Relaxed crystal structures

Rb4Th2(P2Se6)3 (P-1), relaxed in r2SCAN+rVV10:
{"group": "P-1", "cell": {"a": 10.3, "b": 10.546, "c": 16.693, "alpha": 90.4, "beta": 107.74, "gamma": 91.85}, "sites": [["Rb", "2i", 0.0239, 0.2521, 0.0321], ["Rb", "2i", 0.2585, 0.3186, 0.3705], ["Rb", "2i", 0.296, 0.8296, 0.6522], ["Rb", "2i", 0.4541, 0.7394, 0.9597], ["Th", "2i", 0.1948, 0.7755, 0.2784], ["Th", "2i", 0.2266, 0.2813, 0.6705], ["P", "2i", 0.0444, 0.9579, 0.7739], ["P", "2i", 0.0704, 0.5764, 0.4906], ["P", "2i", 0.2154, 0.085, 0.8512], ["P", "2i", 0.2739, 0.5695, 0.1218], ["P", "2i", 0.4599, 0.4948, 0.2152], ["P", "2i", 0.4911, 0.9285, 0.4466], ["Se", "2i", 0.0053, 0.9419, 0.351], ["Se", "2i", 0.0126, 0.2454, 0.4858], ["Se", "2i", 0.0313, 0.5647, 0.3518], ["Se", "2i", 0.0996, 0.7644, 0.7789], ["Se", "2i", 0.1105, 0.2711, 0.8271], ["Se", "2i", 0.1139, 0.0019, 0.1673], ["Se", "2i", 0.1237, 0.5171, 0.1871], ["Se", "2i", 0.2448, 0.4886, 0.0001], ["Se", "2i", 0.2734, 0.0296, 0.9793], ["Se", "2i", 0.2725, 0.5155, 0.5657], ["Se", "2i", 0.2945, 0.1129, 0.5379], ["Se", "2i", 0.2959, 0.7768, 0.1279], ["Se", "2i", 0.3574, 0.4507, 0.8195], ["Se", "2i", 0.3692, 0.7668, 0.4687], ["Se", "2i", 0.3741, 0.0831, 0.7886], ["Se", "2i", 0.3789, 0.0112, 0.3269], ["Se", "2i", 0.4181, 0.2947, 0.2186], ["Se", "2i", 0.468, 0.6175, 0.3277]]}

Rb4ThSe8 (I-4), relaxed in r2SCAN+rVV10:
{"group": "I-4", "cell": {"a": 11.549, "c": 7.571}, "sites": [["Th", "2a", 0, 0, 0], ["Se", "8g", 0.1488, 0.045, 0.3068], ["Se", "8g", 0.2581, 0.0125, 0.0434], ["Rb", "8g", 0.8056, 0.2453, 0.3306]]}

Rb2ThSe3 (C2/m), relaxed in r2SCAN+rVV10:
{"group": "C2/m", "cell": {"a": 7.781, "b": 13.438, "c": 8.299, "beta": 108.33}, "sites": [["Th", "4g", 0, 0.1681, 0], ["Rb", "2b", 0, 0.5, 0], ["Rb", "2c", 0, 0, 0.5], ["Rb", "4h", 0, 0.6524, 0.5], ["Se", "4i", 0.1949, 0, 0.2035], ["Se", "8j", 0.2589, 0.3121, 0.2092]]}

Rb12Th6Se19 (Cm), relaxed in r2SCAN+rVV10:
{"group": "Cm", "cell": {"a": 23.217, "b": 13.743, "c": 8.394, "beta": 107.29}, "sites": [["Th", "4b", 0, 0.1846, 0.995], ["Th", "4b", 0.3352, 0.1651, 0.0175], ["Th", "4b", 0.6721, 0.1626, 0.0192], ["Rb", "2a", 0.167, 0, 1.0195], ["Rb", "2a", 0.4993, 0, 0.005], ["Rb", "2a", 0.8487, 0, 0.0506], ["Rb", "2a", 1.0161, 0, 0.5258], ["Rb", "2a", 0.3177, 0, 0.4906], ["Rb", "2a", 0.6734, 0, 0.525], ["Rb", "4b", 0.1782, 0.2024, 0.5326], ["Rb", "4b", 0.5023, 0.147, 0.5121], ["Rb", "4b", 0.8408, 0.1513, 0.5134], ["Se", "2a", 0.0486, 0, 0.1602], ["Se", "2a", 0.1356, 0, 0.3921], ["Se", "2a", 0.3985, 0, 0.2211], ["Se", "2a", 0.7359, 0, 0.2262], ["Se", "2a", 0.9429, 0, 0.8156], ["Se", "2a", 0.271, 0, 0.8225], ["Se", "2a", 0.6072, 0, 0.8156], ["Se", "4b", 0.0858, 0.3183, 0.2134], ["Se", "4b", 0.4255, 0.3004, 0.2195], ["Se", "4b", 0.7551, 0.3058, 0.2222], ["Se", "4b", 0.9127, 0.3178, 0.7925], ["Se", "4b", 0.2607, 0.3262, 0.8337], ["Se", "4b", 0.5864, 0.3009, 0.8063]]}

Rb12Th6Se19 (P-1), relaxed in r2SCAN+rVV10:
{"group": "P-1", "cell": {"a": 13.696, "b": 13.424, "c": 9.428, "alpha": 90.38, "beta": 61.47, "gamma": 120.02}, "sites": [["Se", "1a", 0, 0, 0], ["Th", "2i", 0.8413, 1.0051, 0.4846], ["Th", "2i", 0.512, 0.338, 0.4886], ["Th", "2i", 0.1599, 0.6596, 0.5105], ["Rb", "2i", 0.8356, 0.6717, 0.492], ["Rb", "1f", 0.5, 0, 0.5], ["Rb", "2i", 0.1609, 0.3137, 0.0019], ["Rb", "1d", 0.5, 0, 0], ["Rb", "2i", 0.232, 1.0012, -0.021], ["Rb", "2i", 0.8351, 0.3223, -0.0059], ["Rb", "2i", 0.495, 0.6485, 0.0012], ["Se", "2i", 0.8355, 0.1716, 0.2922], ["Se", "2i", 0.5059, 0.5036, 0.2967], ["Se", "2i", 0.1717, 0.8329, 0.3064], ["Se", "2i", 0.7838, 0.8341, 0.2936], ["Se", "2i", 0.4608, 0.1674, 0.2946], ["Se", "2i", 0.1342, 0.5018, 0.2931], ["Se", "2i", 0.1366, 0.1261, 0.2984], ["Se", "2i", 0.8049, 0.4683, 0.2815], ["Se", "2i", 0.4517, 0.7845, 0.3036]]}

Rb12Th6Se19 (P1), relaxed in r2SCAN+rVV10:
{"group": "P1", "cell": {"a": 13.71, "b": 13.5, "c": 9.468, "alpha": 91.41, "beta": 60.72, "gamma": 120.27}, "sites": [["Se", "1a", 0.9878, 0.9906, 0.0166], ["Th", "1a", 0.9076, 0.0347, 0.3595], ["Th", "1a", 0.2281, 0.0372, 0.3952], ["Th", "1a", 0.5672, 0.3701, 0.383], ["Th", "1a", 0.5386, 0.6897, 0.4097], ["Th", "1a", 0.2249, 0.6975, 0.3953], ["Th", "1a", 0.8999, 0.3713, 0.3803], ["Rb", "1a", 0.8903, 0.6849, 0.4358], ["Rb", "1a", 0.2223, 0.363, 0.3995], ["Rb", "1a", 0.5605, 0.0356, 0.3915], ["Rb", "1a", 0.2264, 0.3567, 0.8944], ["Rb", "1a", 0.8964, 0.7106, 0.894], ["Rb", "1a", 0.5611, 0.0371, 0.8808], ["Rb", "1a", 0.2767, 0.0349, 0.8664], ["Rb", "1a", 0.8442, 0.0468, 0.8895], ["Rb", "1a", 0.8937, 0.3519, 0.8932], ["Rb", "1a", 0.2179, 0.7123, 0.9013], ["Rb", "1a", 0.5604, 0.6904, 0.8864], ["Rb", "1a", 0.5616, 0.3818, 0.895], ["Se", "1a", 0.8982, 0.2056, 0.1788], ["Se", "1a", 0.2221, 0.8658, 0.5954], ["Se", "1a", 0.5628, 0.535, 0.1893], ["Se", "1a", 0.5556, 0.5345, 0.5943], ["Se", "1a", 0.2337, 0.867, 0.1931], ["Se", "1a", 0.8896, 0.1979, 0.5729], ["Se", "1a", 0.8376, 0.8117, 0.2398], ["Se", "1a", 0.2726, 0.2012, 0.5978], ["Se", "1a", 0.5299, 0.2038, 0.1788], ["Se", "1a", 0.6013, 0.8695, 0.5868], ["Se", "1a", 0.1976, 0.5393, 0.1787], ["Se", "1a", 0.932, 0.5223, 0.608], ["Se", "1a", 0.2064, 0.1668, 0.1821], ["Se", "1a", 0.9329, 0.9165, 0.5901], ["Se", "1a", 0.8643, 0.5017, 0.1819], ["Se", "1a", 0.2493, 0.5664, 0.6119], ["Se", "1a", 0.521, 0.8219, 0.1933], ["Se", "1a", 0.6056, 0.2501, 0.5887]]}

Rb24Th12Se37 (P1), relaxed in r2SCAN+rVV10:
{"group": "P1", "cell": {"a": 13.589, "b": 13.466, "c": 18.89, "alpha": 90.73, "beta": 61.14, "gamma": 120.08}, "sites": [["Se", "1a", 0.9878, 0.9906, 0.0083], ["Th", "1a", 0.9061, 0.031, 0.1806], ["Th", "1a", 0.2285, 0.0342, 0.1954], ["Th", "1a", 0.5627, 0.3642, 0.1945], ["Th", "1a", 0.5382, 0.686, 0.2048], ["Th", "1a", 0.2199, 0.6915, 0.1996], ["Th", "1a", 0.8915, 0.3615, 0.1963], ["Rb", "1a", 0.8887, 0.6796, 0.2183], ["Rb", "1a", 0.2227, 0.3616, 0.1979], ["Rb", "1a", 0.5565, 0.0309, 0.1975], ["Rb", "1a", 0.2251, 0.3591, 0.9452], ["Rb", "1a", 0.8962, 0.7097, 0.9455], ["Rb", "1a", 0.5582, 0.0366, 0.9431], ["Rb", "1a", 0.277, 0.0336, 0.9325], ["Rb", "1a", 0.8376, 0.0456, 0.9499], ["Rb", "1a", 0.9003, 0.3632, 0.9428], ["Rb", "1a", 0.2183, 0.7092, 0.9499], ["Rb", "1a", 0.5552, 0.6823, 0.9463], ["Rb", "1a", 0.5665, 0.3849, 0.9443], ["Se", "1a", 0.8953, 0.2034, 0.0914], ["Se", "1a", 0.2186, 0.8613, 0.2986], ["Se", "1a", 0.5621, 0.5316, 0.0954], ["Se", "1a", 0.5553, 0.5305, 0.298], ["Se", "1a", 0.2312, 0.8629, 0.0965], ["Se", "1a", 0.8886, 0.1885, 0.291], ["Se", "1a", 0.8389, 0.8097, 0.1189], ["Se", "1a", 0.2642, 0.1957, 0.3], ["Se", "1a", 0.5304, 0.2032, 0.0893], ["Se", "1a", 0.6, 0.865, 0.2927], ["Se", "1a", 0.1905, 0.5339, 0.0925], ["Se", "1a", 0.9255, 0.514, 0.308], ["Se", "1a", 0.2071, 0.1661, 0.0896], ["Se", "1a", 0.9326, 0.9095, 0.295], ["Se", "1a", 0.8597, 0.4958, 0.095], ["Se", "1a", 0.2465, 0.5609, 0.3077], ["Se", "1a", 0.5168, 0.8175, 0.0974], ["Se", "1a", 0.593, 0.2377, 0.3005], ["Th", "1a", 0.8959, 0.0351, 0.6942], ["Th", "1a", 0.2269, 0.0369, 0.6981], ["Th", "1a", 0.5655, 0.3703, 0.6923], ["Th", "1a", 0.5613, 0.704, 0.6955], ["Th", "1a", 0.2316, 0.7033, 0.6941], ["Th", "1a", 0.9026, 0.3771, 0.6894], ["Rb", "1a", 0.8954, 0.7044, 0.6955], ["Rb", "1a", 0.2265, 0.367, 0.6981], ["Rb", "1a", 0.5642, 0.0368, 0.6944], ["Rb", "1a", 0.2293, 0.3636, 0.4476], ["Rb", "1a", 0.8936, 0.7008, 0.4469], ["Rb", "1a", 0.5628, 0.0326, 0.4429], ["Rb", "1a", 0.2281, 0.0196, 0.446], ["Rb", "1a", 0.8965, 0.0476, 0.4427], ["Rb", "1a", 0.8871, 0.3394, 0.4493], ["Rb", "1a", 0.2277, 0.7166, 0.4464], ["Rb", "1a", 0.5668, 0.6937, 0.442], ["Rb", "1a", 0.5559, 0.377, 0.4486], ["Se", "1a", 0.9029, 0.2043, 0.5917], ["Se", "1a", 0.5666, 0.5384, 0.5929], ["Se", "1a", 0.2352, 0.8724, 0.5943], ["Se", "1a", 0.8607, 0.8728, 0.5906], ["Se", "1a", 0.527, 0.204, 0.5911], ["Se", "1a", 0.2014, 0.5423, 0.5882], ["Se", "1a", 0.1943, 0.1624, 0.5926], ["Se", "1a", 0.8657, 0.5006, 0.5867], ["Se", "1a", 0.5306, 0.8318, 0.5906], ["Se", "1a", 0.2245, 0.8673, 0.7969], ["Se", "1a", 0.5558, 0.5339, 0.7961], ["Se", "1a", 0.8886, 0.2057, 0.7927], ["Se", "1a", 0.2693, 0.2003, 0.7993], ["Se", "1a", 0.5959, 0.8661, 0.8006], ["Se", "1a", 0.9332, 0.5357, 0.7967], ["Se", "1a", 0.9275, 0.9117, 0.8005], ["Se", "1a", 0.2636, 0.576, 0.7987], ["Se", "1a", 0.6066, 0.2496, 0.7938]]}

Rb16Th8Se25 (P1), relaxed in r2SCAN+rVV10:
{"group": "P1", "cell": {"a": 15.619, "b": 15.589, "c": 9.437, "alpha": 106.5, "beta": 57.47, "gamma": 120.03}, "sites": [["Se", "1a", 0.9415, 0.993, 0.1266], ["Se", "1a", 0.774, 0.6507, 0.5587], ["Th", "1a", 1.0383, 0.1308, 0.3424], ["Th", "1a", 0.5344, 0.1257, 0.3548], ["Th", "1a", 1.05, 0.6336, 0.3319], ["Th", "1a", 0.537, 0.6279, 0.3535], ["Th", "1a", 0.2068, 0.9661, 0.3418], ["Th", "1a", 0.7063, 0.965, 0.3463], ["Th", "1a", 0.2052, 0.4639, 0.3497], ["Th", "1a", 0.7022, 0.4653, 0.3704], ["Rb", "1a", 0.8897, 0.8073, 0.2913], ["Rb", "1a", 0.3721, 0.7964, 0.3502], ["Rb", "1a", 0.8673, 0.2997, 0.3535], ["Rb", "1a", 0.3688, 0.2956, 0.3541], ["Rb", "1a", 0.3628, 0.294, -0.1529], ["Rb", "1a", 0.8686, 0.7914, -0.1598], ["Rb", "1a", 0.378, 0.7985, -0.1595], ["Rb", "1a", 0.87, 0.3002, -0.1508], ["Rb", "1a", 0.2035, 0.9515, 0.8389], ["Rb", "1a", 0.7075, 0.9483, -0.1612], ["Rb", "1a", 0.1949, 0.4498, -0.1526], ["Rb", "1a", 0.6361, 0.4141, -0.0815], ["Rb", "1a", 1.0426, 0.1452, -0.1593], ["Rb", "1a", 0.5473, 0.1389, -0.1492], ["Rb", "1a", 1.0329, 0.6417, -0.1506], ["Rb", "1a", 0.5252, 0.645, -0.1317], ["Se", "1a", 0.1218, 0.2969, 0.1447], ["Se", "1a", 0.6245, 0.2941, 0.1628], ["Se", "1a", 0.1327, 0.7978, 0.1304], ["Se", "1a", 0.6257, 0.7936, 0.1465], ["Se", "1a", 1.1161, 0.2971, 0.5514], ["Se", "1a", 0.6077, 0.2922, 0.567], ["Se", "1a", 1.1199, 0.8006, 0.545], ["Se", "1a", 0.6261, 0.799, 0.5457], ["Se", "1a", 0.4381, 0.982, 0.1417], ["Se", "1a", 0.937, 0.4892, 0.1411], ["Se", "1a", 0.4345, 0.4845, 0.1451], ["Se", "1a", 0.3017, 0.1082, 0.5554], ["Se", "1a", 0.8055, 0.11, 0.555], ["Se", "1a", 0.3049, 0.6102, 0.5584], ["Se", "1a", 0.8305, 0.5514, 0.61], ["Se", "1a", 0.2525, 0.1105, 0.1371], ["Se", "1a", 0.7477, 0.1072, 0.1443], ["Se", "1a", 0.254, 0.6081, 0.1379], ["Se", "1a", 0.7409, 0.5963, 0.1476], ["Se", "1a", 0.9932, 0.9841, 0.5409], ["Se", "1a", 0.4927, 0.9833, 0.5574], ["Se", "1a", 0.9995, 0.484, 0.5479], ["Se", "1a", 0.4864, 0.4827, 0.5621]]}

Rb12Th6Se19 (P1), no spin, relaxed in r2SCAN+rVV10:
{"group": "P1", "cell": {"a": 13.573, "b": 13.428, "c": 9.385, "alpha": 90.47, "beta": 62.32, "gamma": 119.07}, "sites": [["Th", "1a", 0.848, 0.01, 0.481], ["Th", "1a", 0.1709, -0.0002, 0.488], ["Th", "1a", 0.4855, 0.3216, 0.5051], ["Th", "1a", 0.473, 0.6506, 0.5172], ["Th", "1a", 0.1427, 0.6528, 0.5114], ["Th", "1a", 0.8109, 0.3257, 0.512], ["Rb", "1a", 0.8073, 0.6654, 0.5223], ["Rb", "1a", 0.1485, 0.3213, 0.5116], ["Rb", "1a", 0.4883, -0.0124, 0.5008], ["Rb", "1a", 0.1434, 0.3182, 0.995], ["Rb", "1a", 0.8146, 0.6695, 0.0031], ["Rb", "1a", 0.4855, 0.9794, 1.0011], ["Rb", "1a", 0.1656, 0.9816, 0.9908], ["Rb", "1a", 0.7801, -0.0139, 0.0193], ["Rb", "1a", 0.8172, 0.3145, 0.0052], ["Rb", "1a", 0.1092, 0.6519, 0.0319], ["Rb", "1a", 0.4077, 0.5816, 0.0681], ["Rb", "1a", 0.493, 0.3394, 0.0005], ["Se", "1a", 0.4366, 0.7815, 0.7711], ["Se", "1a", 0.6297, 0.8162, 0.7743], ["Se", "1a", 0.8227, 0.1628, 0.2979], ["Se", "1a", 0.1482, 0.8235, 0.7069], ["Se", "1a", 0.4884, 0.4908, 0.3049], ["Se", "1a", 0.4704, 0.4813, 0.7164], ["Se", "1a", 0.1557, 0.8242, 0.298], ["Se", "1a", 0.8162, 0.1612, 0.7047], ["Se", "1a", 0.766, 0.8304, 0.309], ["Se", "1a", 0.1987, 0.1578, 0.7028], ["Se", "1a", 0.4605, 0.1614, 0.2878], ["Se", "1a", 0.0966, 0.4853, 0.3107], ["Se", "1a", 0.8496, 0.4923, 0.7172], ["Se", "1a", 0.1342, 0.1296, 0.2786], ["Se", "1a", 0.8922, 0.8907, 0.6934], ["Se", "1a", 0.7754, 0.4541, 0.3071], ["Se", "1a", 0.1796, 0.5256, 0.7151], ["Se", "1a", 0.4326, 0.7696, 0.3093], ["Se", "1a", 0.5205, 0.1939, 0.7118]]}

Rb12Th6Se19 (Cm), relaxed in r2SCAN+rVV10:
{"group": "Cm", "cell": {"a": 23.393, "b": 13.736, "c": 9.634, "beta": 124.14}, "sites": [["Th", "4b", 0, 0.1893, 0.99], ["Th", "4b", 0.3319, 0.1655, -0.0027], ["Th", "4b", 0.6711, 0.1626, 0], ["Rb", "2a", 0.1638, 0, -0.0064], ["Rb", "2a", 0.5024, 0, 0.015], ["Rb", "2a", 0.8438, 0, 0.0023], ["Rb", "2a", 0.1646, 0, 0.4911], ["Rb", "2a", 0.5028, 0, 0.4985], ["Rb", "2a", 0.835, 0, 0.5052], ["Rb", "4b", 0.9937, 0.1647, 0.5387], ["Rb", "4b", 0.3302, 0.1483, 0.4904], ["Rb", "4b", 0.6667, 0.1589, 0.4978], ["Se", "4b", 1.0062, 0.0866, 0.2559], ["Se", "2a", 0.3356, 0, 0.1979], ["Se", "2a", 0.6732, 0, 0.2019], ["Se", "2a", 0.3292, 0, 0.7986], ["Se", "2a", 0.6704, 0, 0.7996], ["Se", "2a", 0.9955, 0, 0.8374], ["Se", "4b", 0.9839, 0.3182, 0.2101], ["Se", "4b", 0.3203, 0.3102, 0.208], ["Se", "4b", 0.6515, 0.3053, 0.1953], ["Se", "4b", 0.0178, 0.3327, 0.7954], ["Se", "4b", 0.3487, 0.3017, 0.7848], ["Se", "4b", 0.6816, 0.3097, 0.7935]]}

Rb12Th6P2Se17 (P1), relaxed in r2SCAN+rVV10:
{"group": "P1", "cell": {"a": 13.537, "b": 13.551, "c": 9.428, "alpha": 89.99, "beta": 62.79, "gamma": 120.99}, "sites": [["P", "1a", 1.0313, 1.045, 0.0757], ["P", "1a", 0.857, 0.8642, 0.2066], ["Th", "1a", 0.877, 0.0318, 0.4047], ["Th", "1a", 0.2258, 0.0269, 0.3955], ["Th", "1a", 0.5644, 0.3701, 0.385], ["Th", "1a", 0.5652, 0.7047, 0.3932], ["Th", "1a", 0.233, 0.6976, 0.3872], ["Th", "1a", 0.8973, 0.3736, 0.3897], ["Rb", "1a", 0.8944, 0.6993, 0.4017], ["Rb", "1a", 0.2283, 0.3606, 0.3817], ["Rb", "1a", 0.5599, 0.0363, 0.3891], ["Rb", "1a", 0.2199, 0.3552, 0.8866], ["Rb", "1a", 0.8985, 0.7112, 0.8986], ["Rb", "1a", 0.5634, 0.0363, 0.896], ["Rb", "1a", 0.2779, 0.0246, 0.8486], ["Rb", "1a", 0.8856, 0.0468, 0.8905], ["Rb", "1a", 0.8952, 0.3581, 0.8934], ["Rb", "1a", 0.2235, 0.7058, 0.8913], ["Rb", "1a", 0.5593, 0.6868, 0.8926], ["Rb", "1a", 0.5733, 0.389, 0.8822], ["Se", "1a", 0.891, 0.2095, 0.1948], ["Se", "1a", 0.2224, 0.8592, 0.5934], ["Se", "1a", 0.5677, 0.5392, 0.186], ["Se", "1a", 0.5534, 0.5299, 0.5966], ["Se", "1a", 0.2352, 0.8663, 0.1871], ["Se", "1a", 0.8896, 0.205, 0.599], ["Se", "1a", 0.2683, 0.1946, 0.5885], ["Se", "1a", 0.5242, 0.2051, 0.1807], ["Se", "1a", 0.581, 0.8608, 0.612], ["Se", "1a", 0.1968, 0.5374, 0.1808], ["Se", "1a", 0.9359, 0.5339, 0.5985], ["Se", "1a", 0.1924, 0.1451, 0.1688], ["Se", "1a", 0.9299, 0.9099, 0.5986], ["Se", "1a", 0.8627, 0.5017, 0.1819], ["Se", "1a", 0.267, 0.5687, 0.5922], ["Se", "1a", 0.532, 0.8308, 0.1828], ["Se", "1a", 0.6025, 0.2472, 0.5931]]}

Rb7Th2Se9 (P2/m), relaxed in r2SCAN:
{"group": "P2/m", "cell": {"a": 7.619, "b": 13.904, "c": 12.888, "beta": 102.19}, "sites": [["Th", "2i", 0, 0.1646, 0], ["Th", "2j", 0.5, 0.3341, 0], ["Rb", "1b", 0, 0.5, 0], ["Rb", "1d", 0.5, 0, 0], ["Rb", "2m", 0.9179, 0, 0.3106], ["Rb", "4o", 0.9413, 0.3432, 0.3112], ["Rb", "4o", 0.4406, 0.1638, 0.3215], ["Rb", "2n", 0.4241, 0.5, 0.3206], ["Se", "2m", 0.1655, 0, 0.1297], ["Se", "2n", 0.6665, 0.5, 0.1306], ["Se", "4o", 0.2285, 0.3106, 0.1275], ["Se", "4o", 0.7306, 0.1892, 0.1316], ["Se", "2m", 0.3418, 0, 0.5003], ["Se", "4o", 0.3428, 0.3337, 0.5028]]}

Rb7Th2PSe10 (Cm), relaxed in r2SCAN+rVV10:
{"group": "Cm", "cell": {"a": 7.843, "b": 13.345, "c": 13.663, "beta": 105.05}, "sites": [["Th", "4b", 0, 0.3331, 0], ["Rb", "2a", 0.9897, 0, 0.9593], ["Rb", "2a", 0.4433, 0, 0.2937], ["Rb", "4b", 0.9782, 0.1653, 0.2877], ["Rb", "2a", 0.612, 0, 0.6977], ["Rb", "4b", 0.2884, 0.192, 0.6642], ["P", "2a", 0.9169, 0, 0.5228], ["Se", "2a", 1.0186, 0, 0.6872], ["Se", "2a", 0.1668, 0, 0.4701], ["Se", "4b", 0.7541, 0.1362, 0.471], ["Se", "2a", 0.6918, 0, 0.124], ["Se", "4b", 0.2353, 0.1793, 0.1196], ["Se", "2a", 0.3651, 0, 0.8725], ["Se", "4b", 0.7291, 0.2021, 0.8684]]}

Rb7Th2Se8 (P-1), relaxed in r2SCAN:
{"group": "P-1", "cell": {"a": 7.768, "b": 13.636, "c": 12.811, "alpha": 90.19, "beta": 101.94, "gamma": 90.05}, "sites": [["Th", "2i", -0.0033, 0.1653, -0.0021], ["Th", "2i", 0.4983, 0.333, -0.0013], ["Rb", "1c", 0, 0.5, 0], ["Rb", "1d", 0.5, 0, 0], ["Rb", "2i", 0.9192, 0.002, 0.311], ["Rb", "2i", 0.9499, 0.3501, 0.3065], ["Rb", "2i", 0.9433, 0.651, 0.3134], ["Rb", "2i", 0.412, 0.1715, 0.3281], ["Rb", "2i", 0.4807, 0.8278, 0.3273], ["Rb", "2i", 0.4317, 0.5029, 0.327], ["Se", "2i", 0.1662, 0.0022, 0.1303], ["Se", "2i", 0.6644, 0.4993, 0.1303], ["Se", "2i", 0.2278, 0.3124, 0.1248], ["Se", "2i", 0.2347, 0.6899, 0.1326], ["Se", "2i", 0.7309, 0.1902, 0.1321], ["Se", "2i", 0.737, 0.8115, 0.1336], ["Se", "2i", 0.3463, 0.9865, 0.5003], ["Se", "2i", 0.2978, 0.3477, 0.5019]]}

Rb7Th2Se8 (P-1), relaxed in r2SCAN+rVV10:
{"group": "P-1", "cell": {"a": 7.7, "b": 13.527, "c": 12.692, "alpha": 90.31, "beta": 102, "gamma": 90.04}, "sites": [["Th", "2i", 0.9961, 0.1653, 0.9993], ["Th", "2i", 0.4974, 0.3331, 0.9997], ["Rb", "1c", 0, 0.5, 0], ["Rb", "1d", 0.5, 0, 0], ["Rb", "2i", 0.9216, 0.0019, 0.3134], ["Rb", "2i", 0.9451, 0.3509, 0.3108], ["Rb", "2i", 0.9487, 0.6515, 0.3142], ["Rb", "2i", 0.4151, 0.1718, 0.3282], ["Rb", "2i", 0.48, 0.8291, 0.3254], ["Rb", "2i", 0.4272, 0.503, 0.3256], ["Se", "2i", 0.1693, 0.0019, 0.1319], ["Se", "2i", 0.6665, 0.5, 0.1318], ["Se", "2i", 0.2261, 0.314, 0.1274], ["Se", "2i", 0.2348, 0.6893, 0.1325], ["Se", "2i", 0.7294, 0.1893, 0.135], ["Se", "2i", 0.7381, 0.8122, 0.1341], ["Se", "2i", 0.3447, 0.987, 0.4995], ["Se", "2i", 0.2997, 0.3474, 0.5035]]}
